Relaxed crystal structures

CeTc4P2 (Cmmm), relaxed in r2SCAN:
{"group": "Cmmm", "cell": {"a": 4.073, "b": 13.576, "c": 4.02}, "sites": [["Ce", "2a", 0, 0, 0], ["Tc", "4i", 0, 0.3067, 0], ["Tc", "4j", 0, 0.1845, 0.5], ["P", "4j", 0, 0.41, 0.5]]}

CeTc4P2 (P42/mnm), relaxed in r2SCAN:
{"group": "P4_2/mnm", "cell": {"a": 7.441, "c": 3.934}, "sites": [["Ce", "2b", 0, 0, 0.5], ["Tc", "8i", 0.3416, 0.9178, 0], ["P", "4f", 0.2139, 0.2139, 0]]}

Mg2IrSn (P63/mmc), relaxed in PBEsol:
{"group": "P6_3/mmc", "cell": {"a": 4.525, "c": 8.57}, "sites": [["Mg", "4f", "1/3", "2/3", 0.5755], ["Ir", "2c", "1/3", "2/3", 0.25], ["Sn", "2b", 0, 0, 0.25]]}

Sr3Cu3Zn (Cmcm), relaxed in r2SCAN:
{"group": "Cmcm", "cell": {"a": 4.365, "b": 11.33, "c": 14.109}, "sites": [["Sr", "4c", 0, 0.0144, 0.25], ["Sr", "8f", 0, 0.269, 0.6056], ["Cu", "4c", 0, 0.3295, 0.25], ["Cu", "8f", 0, 0.445, 0.0799], ["Zn", "4a", 0, 0, 0]]}

Sr3Cu3Zn (Imm2), relaxed in r2SCAN:
{"group": "Imm2", "cell": {"a": 4.363, "b": 4.321, "c": 19.66}, "sites": [["Sr", "2b", 0, 0.5, 0], ["Sr", "2a", 0, 0, 0.1847], ["Sr", "2a", 0, 0, 0.8251], ["Cu", "2b", 0, 0.5, 0.4393], ["Cu", "2b", 0, 0.5, 0.5645], ["Cu", "2a", 0, 0, 0.3771], ["Zn", "2a", 0, 0, 0.6295]]}

Mg2PtSn (F-43m), relaxed in r2SCAN:
{"group": "F-43m", "cell": {"a": 6.634}, "sites": [["Sn", "4a", 0, 0, 0], ["Mg", "4b", 0.5, 0.5, 0.5], ["Pt", "4c", 0.25, 0.25, 0.25], ["Mg", "4d", 0.75, 0.75, 0.75]]}

HfMoNi6 (Pmm2), relaxed in r2SCAN:
{"group": "Pmm2", "cell": {"a": 5.096, "b": 4.19, "c": 4.523}, "sites": [["Hf", "1a", 0, 0, 0], ["Ni", "1c", 0.5, 0, -0.0149], ["Ni", "2e", 0.2596, 0, 0.4929], ["Mo", "1d", 0.5, 0.5, 0.3033], ["Ni", "1b", 0, 0.5, 0.3552], ["Ni", "2f", 0.2629, 0.5, 0.8088]]}
